Relaxed point defects in Cr3C2Al (P-6m2)

Each is one defect in a periodic cell, named by the atoms that it adds and removes. Nearby atoms may have rearranged, and its site needn't be the most stable one. Unless it was free, the lattice is the bulk crystal's, which may come from another functional.

One Al vacancy (Al11C24Cr36, net moment 68.9 μB), relaxed in r2SCAN:
71
Lattice="8.7135 5.0307 0 -8.7135 5.0307 0 29.0449 0 8.8103" pbc="T T T"
Cr -1.45 2.516 0
Cr 1.447 2.521 0.003
Cr -5.809 5.029 0
Cr 2.904 5.031 0
Cr 5.806 5.023 0.003
Cr 8.713 5.031 0.042
Cr -1.454 7.547 0
Cr 1.46 7.548 0.003
C 2.916 1.685 1.238
C 5.813 1.679 1.232
C -1.453 4.188 1.232
C 1.451 4.189 1.25
C 4.36 4.193 1.25
C 0.001 6.694 1.238
C 2.902 6.71 1.25
C 5.796 6.714 1.238
C 4.353 9.226 1.232
C 7.266 4.193 1.286
C 10.163 4.196 1.286
C 8.711 6.703 1.286
Cr 7.253 0.825 2.259
Cr 8.715 3.297 2.266
Cr 2.911 3.362 2.27
Cr 5.812 3.352 2.276
Cr 11.618 3.357 2.276
Cr 1.456 5.86 2.27
Cr 4.347 5.871 2.27
Cr 7.211 5.897 2.266
Cr 10.214 5.899 2.266
Cr 13.086 5.869 2.259
Cr 5.802 8.398 2.259
Cr 8.71 8.383 2.276
Al 10.143 2.536 4.407
Al 13.069 2.516 4.405
Al 15.981 2.486 4.403
Al 5.838 5.04 4.407
Al 11.589 5.04 4.403
Al 14.522 5.031 4.399
Al 17.427 5.03 4.405
Al 20.331 5.031 4.411
Al 10.159 7.516 4.407
Al 13.071 7.547 4.405
Al 15.997 7.566 4.403
Cr 21.794 0.84 6.54
Cr 26.139 3.297 6.544
Cr 17.43 3.352 6.534
Cr 23.236 3.357 6.534
Cr 15.971 5.86 6.54
Cr 24.639 5.899 6.544
Cr 27.643 5.897 6.544
Cr 20.328 8.383 6.534
Cr 23.23 8.393 6.54
Cr 20.339 3.368 6.552
Cr 18.887 5.856 6.552
Cr 21.768 5.869 6.552
C 24.691 4.196 7.524
C 27.588 4.193 7.524
C 26.143 6.703 7.524
C 23.238 1.68 7.56
C 26.139 1.663 7.573
C 18.88 4.188 7.578
C 21.787 4.195 7.578
C 30.494 4.193 7.56
C 20.327 6.71 7.578
C 23.224 6.716 7.573
C 29.058 6.714 7.573
C 24.689 9.22 7.56
Cr 24.68 2.517 8.807
Cr 26.14 5.031 8.768
Cr 29.047 5.023 8.807
Cr 24.694 7.552 8.807
